Relaxed crystal structures

BaGe7N10 (Pc), relaxed in PBEsol:
{"group": "Pc", "cell": {"a": 7.242, "b": 7.092, "c": 10.181, "beta": 106.11}, "sites": [["Ba", "2a", 0.0082, 0.0611, 0.0064], ["Ge", "2a", 0.1085, 0.3749, 0.3578], ["Ge", "2a", 0.2912, 0.3612, 0.6747], ["Ge", "2a", 0.4165, 0.0312, 0.3424], ["Ge", "2a", 0.4734, 0.3696, 0.9804], ["Ge", "2a", 0.611, 0.029, 0.6535], ["Ge", "2a", 0.6628, 0.3799, 0.2846], ["Ge", "2a", 0.8483, 0.3924, 0.5952], ["N", "2a", 0.0696, 0.3816, 0.5343], ["N", "2a", 0.1921, 0.1432, 0.3315], ["N", "2a", 0.2486, 0.4083, 0.8439], ["N", "2a", 0.3864, 0.1229, 0.6882], ["N", "2a", 0.4589, 0.4616, 0.1451], ["N", "2a", 0.5192, 0.1161, 0.9963], ["N", "2a", 0.6463, 0.1258, 0.3096], ["N", "2a", 0.6749, 0.4982, 0.9443], ["N", "2a", 0.8233, 0.1571, 0.6549], ["N", "2a", 0.8787, 0.4137, 0.2245]]}
